Relaxed structures: Pnma BaH2(001) on I4/m Ga2Te5(100)

4 cells of BaH2(001) on 2 of Ga2Te5(100), with [1-10] along [010]; the film is strained by +2.6% and −3.8% in the plane and +0.5% along its normal. The learned potential PET-MAD placed the film on the substrate, for up to three pairs of terminations. DFT then relaxed up to 6 Å on each side of the interface, with the rest of the substrate held and the rest of the film rigid, and the same atoms of each slab alone.

The interface (40 Ba, 24 Ga, 80 H and 60 Te atoms), relaxed in r2SCAN+rVV10:
204
Lattice="0 8.0161 0 -13.7225 0 0 0 0 57.6" pbc="T T F"
Te -6.863 6.47 7.235
Te -0.002 6.47 7.235
Te -10.294 1.285 7.316
Te -3.433 1.285 7.316
Ga -12.055 7.83 8.641
Ga -8.532 7.83 8.643
Ga -5.193 7.83 8.641
Ga -1.67 7.83 8.643
Te -10.29 3.82 8.92
Te -3.429 3.82 8.92
Te -6.862 1.382 10.028
Te -0.001 1.382 10.028
Te -10.294 6.614 10.24
Te -3.432 6.614 10.24
Te -6.862 5.334 11.19
Te -0.001 5.334 11.19
Te -10.293 2.45 11.331
Te -3.432 2.45 11.331
Te -6.861 0 12.678
Te 0 0 12.678
Ga -12.007 4.008 12.678
Ga -8.577 4.008 12.678
Ga -5.146 4.008 12.678
Ga -1.715 4.008 12.678
Te -10.292 5.493 14.042
Te -3.431 5.493 14.042
Te -6.861 2.644 14.163
Te 0 2.644 14.163
Te -10.292 1.364 15.201
Te -3.431 1.364 15.201
Te -6.861 6.531 15.323
Te 0 6.531 15.323
Ga -12.007 0 16.686
Ga -8.577 0 16.686
Ga -5.146 0 16.686
Ga -1.715 0 16.686
Te -10.292 4.008 16.686
Te -3.431 4.008 16.686
Te -6.861 1.485 18.05
Te 0 1.485 18.05
Te -10.292 6.652 18.171
Te -3.431 6.652 18.171
Te -6.861 5.372 19.209
Te 0 5.372 19.209
Te -10.292 2.523 19.331
Te -3.431 2.523 19.331
Te -6.861 0 20.694
Te 0 0 20.694
Ga -12.007 4.008 20.694
Ga -8.577 4.008 20.694
Ga -5.146 4.008 20.694
Ga -1.715 4.008 20.694
Te -10.292 5.493 22.058
Te -3.431 5.493 22.058
Te -6.861 2.644 22.179
Te 0 2.644 22.179
Te -10.292 1.364 23.218
Te -3.431 1.364 23.218
Te -6.861 6.531 23.339
Te 0 6.531 23.339
Ga -12.007 0 24.702
Ga -8.577 0 24.702
Ga -5.146 0 24.702
Ga -1.715 0 24.702
Te -10.292 4.008 24.702
Te -3.431 4.008 24.702
Te -6.858 1.577 26.038
Te -0.001 1.48 26.129
Te -10.286 6.683 26.181
Te -3.437 6.687 26.204
Te -0.033 5.375 27.094
Te -6.839 5.422 27.211
Te -10.267 2.595 27.36
Te -3.454 2.631 27.383
Te -13.714 8.014 28.478
Te -6.888 0.398 28.558
Ga -11.989 4.133 28.656
Ga -8.619 4.209 28.729
Ga -1.755 4.148 28.783
Ga -5.072 4.255 28.831
Te -10.375 5.706 29.928
Te -13.65 2.649 30.068
Te -6.891 2.82 30.22
Te -3.33 5.47 30.344
H -1.254 5.333 32.62
H -8.082 1.274 32.809
H -4.819 3.196 32.784
H -11.627 7.284 32.766
Ba -2.277 2.97 32.889
H -7.745 4.686 32.88
Ba -12.448 4.858 32.932
Ba -9.105 6.974 32.946
H -1.008 0.691 33.001
Ba -5.597 0.784 32.968
H -11.17 2.592 33.086
H -4.336 6.546 33.087
H -3.514 1.209 34.308
H -0.152 3.227 34.288
H -10.345 5.232 34.322
H -6.961 7.178 34.327
Ba -12.568 0.945 34.571
Ba -9.068 2.953 34.586
Ba -5.679 4.904 34.615
Ba -2.203 6.953 34.586
H -9.814 0.193 35.201
H -6.347 2.121 35.185
H -2.951 4.203 35.17
H -13.23 6.163 35.181
H -11.529 3.215 36.206
H -8.084 5.193 36.23
H -4.663 7.206 36.205
H -1.24 1.186 36.251
Ba -3.95 1.949 36.745
Ba -0.529 3.957 36.741
Ba -10.824 5.973 36.743
Ba -7.39 7.967 36.748
H -12.136 0.248 37.072
H -8.692 2.246 37.077
H -5.261 4.232 37.092
H -1.833 6.249 37.078
H -6.018 1.548 38.22
H -2.587 3.552 38.22
H -12.879 5.556 38.22
H -9.448 7.56 38.22
Ba -10.751 1.825 38.585
Ba -7.321 3.83 38.585
Ba -3.89 5.834 38.585
Ba -0.459 7.838 38.585
H -3.185 0.589 39.059
H -13.477 2.593 39.059
H -10.046 4.597 39.059
H -6.616 6.601 39.059
H -8.331 1.59 40.195
H -4.9 3.594 40.195
H -1.47 5.598 40.195
H -11.761 7.602 40.195
Ba -5.604 0.824 40.668
Ba -2.174 2.828 40.668
Ba -12.466 4.832 40.668
Ba -9.035 6.836 40.668
H -0.873 0.546 41.033
H -11.165 2.55 41.033
H -7.734 4.554 41.033
H -4.303 6.558 41.033
H -3.546 1.236 42.154
H -0.116 3.24 42.154
H -10.408 5.245 42.154
H -6.977 7.249 42.154
Ba -12.536 0.956 42.518
Ba -9.106 2.96 42.518
Ba -5.675 4.965 42.518
Ba -2.244 6.968 42.518
H -9.808 0.193 42.993
H -6.377 2.197 42.993
H -2.946 4.201 42.993
H -13.238 6.205 42.993
H -1.231 1.195 44.128
H -11.523 3.199 44.128
H -8.092 5.203 44.128
H -4.662 7.207 44.128
Ba -3.958 1.959 44.602
Ba -0.528 3.963 44.602
Ba -10.82 5.967 44.602
Ba -7.389 7.971 44.602
H -12.124 0.234 44.968
H -8.693 2.238 44.968
H -5.263 4.242 44.968
H -1.832 6.246 44.968
H -6.024 1.565 46.073
H -2.593 3.569 46.073
H -12.885 5.573 46.073
H -9.455 7.577 46.073
Ba -10.756 1.834 46.435
Ba -7.325 3.838 46.435
Ba -3.894 5.842 46.435
Ba -0.464 7.846 46.435
H -3.197 0.616 46.902
H -13.489 2.62 46.902
H -10.059 4.624 46.902
H -6.628 6.628 46.902
H -8.365 1.665 48.014
H -4.934 3.669 48.014
H -1.504 5.673 48.014
H -11.796 7.677 48.014
Ba -5.62 0.857 48.569
Ba -2.189 2.861 48.569
Ba -12.481 4.865 48.569
Ba -9.05 6.869 48.569
H -0.894 0.591 48.868
H -11.186 2.595 48.868
H -7.755 4.599 48.868
H -4.325 6.603 48.868
H -3.484 1.129 50.065
H -0.053 3.133 50.065
H -10.345 5.137 50.065
H -6.914 7.141 50.065
Ba -12.503 0.904 50.269
Ba -9.073 2.908 50.269
Ba -5.642 4.912 50.269
Ba -2.212 6.916 50.269
H -10.01 0.572 50.399
H -6.579 2.576 50.399
H -3.148 4.58 50.399
H -13.44 6.584 50.399

The strained slab of Pnma BaH2(001) alone (40 Ba and 80 H atoms), relaxed in r2SCAN+rVV10:
120
Lattice="0 8.0161 0 -13.7225 0 0 0 0 30.72" pbc="T T F"
H -8.142 1.253 6.491
H -4.712 3.258 6.491
H -1.281 5.262 6.49
H -11.573 7.266 6.491
Ba -5.639 0.899 6.714
Ba -2.209 2.904 6.712
Ba -12.5 4.907 6.713
Ba -9.07 6.912 6.711
H -0.935 0.668 6.84
H -11.227 2.671 6.84
H -7.797 4.675 6.84
H -4.366 6.678 6.841
H -3.53 1.221 8.086
H -0.1 3.225 8.085
H -10.391 5.229 8.085
H -6.963 7.232 8.086
Ba -12.52 0.939 8.365
Ba -9.09 2.943 8.365
Ba -5.659 4.946 8.365
Ba -2.227 6.951 8.365
H -9.787 0.149 8.941
H -6.356 2.152 8.943
H -2.925 4.156 8.942
H -13.217 6.161 8.942
H -1.228 1.194 10.008
H -11.519 3.198 10.006
H -8.089 5.201 10.009
H -4.659 7.206 10.007
Ba -3.954 1.958 10.52
Ba -0.524 3.962 10.52
Ba -10.815 5.966 10.52
Ba -7.385 7.97 10.52
H -12.122 0.237 10.851
H -8.692 2.241 10.851
H -5.261 4.245 10.851
H -1.831 6.249 10.851
H -6.02 1.559 11.985
H -2.589 3.563 11.985
H -12.881 5.567 11.985
H -9.45 7.571 11.985
Ba -10.753 1.836 12.35
Ba -7.323 3.84 12.35
Ba -3.892 5.844 12.35
Ba -0.461 7.848 12.35
H -3.187 0.6 12.824
H -13.479 2.603 12.824
H -10.048 4.607 12.824
H -6.618 6.612 12.824
H -8.333 1.601 13.96
H -4.902 3.605 13.96
H -1.472 5.609 13.96
H -11.763 7.613 13.96
Ba -5.606 0.834 14.433
Ba -2.176 2.838 14.433
Ba -12.468 4.842 14.433
Ba -9.037 6.846 14.433
H -0.875 0.556 14.798
H -11.166 2.561 14.798
H -7.736 4.564 14.798
H -4.305 6.569 14.798
H -3.548 1.247 15.919
H -0.118 3.251 15.919
H -10.409 5.255 15.919
H -6.979 7.259 15.919
Ba -12.538 0.967 16.283
Ba -9.108 2.971 16.283
Ba -5.677 4.975 16.283
Ba -2.246 6.979 16.283
H -9.81 0.203 16.759
H -6.379 2.207 16.759
H -2.948 4.211 16.759
H -13.24 6.215 16.759
H -1.233 1.205 17.893
H -11.525 3.209 17.893
H -8.094 5.213 17.893
H -4.664 7.217 17.893
Ba -3.96 1.97 18.367
Ba -0.53 3.974 18.367
Ba -10.822 5.978 18.367
Ba -7.391 7.981 18.367
H -12.126 0.245 18.733
H -8.695 2.249 18.733
H -5.265 4.253 18.733
H -1.834 6.257 18.733
H -6.026 1.576 19.838
H -2.595 3.58 19.838
H -12.887 5.584 19.838
H -9.457 7.588 19.838
Ba -10.758 1.844 20.2
Ba -7.327 3.849 20.2
Ba -3.896 5.853 20.2
Ba -0.466 7.856 20.2
H -3.199 0.627 20.667
H -13.491 2.631 20.667
H -10.06 4.635 20.667
H -6.63 6.639 20.667
H -8.367 1.675 21.779
H -4.936 3.679 21.779
H -1.506 5.683 21.779
H -11.798 7.687 21.779
Ba -5.622 0.867 22.334
Ba -2.191 2.871 22.334
Ba -12.483 4.875 22.334
Ba -9.052 6.879 22.334
H -0.896 0.601 22.634
H -11.188 2.605 22.634
H -7.757 4.609 22.634
H -4.326 6.613 22.634
H -3.486 1.139 23.83
H -0.055 3.144 23.83
H -10.347 5.148 23.83
H -6.916 7.152 23.83
Ba -12.505 0.914 24.034
Ba -9.075 2.918 24.034
Ba -5.644 4.922 24.034
Ba -2.213 6.926 24.034
H -10.012 0.583 24.164
H -6.581 2.587 24.164
H -3.15 4.591 24.164
H -13.442 6.595 24.164
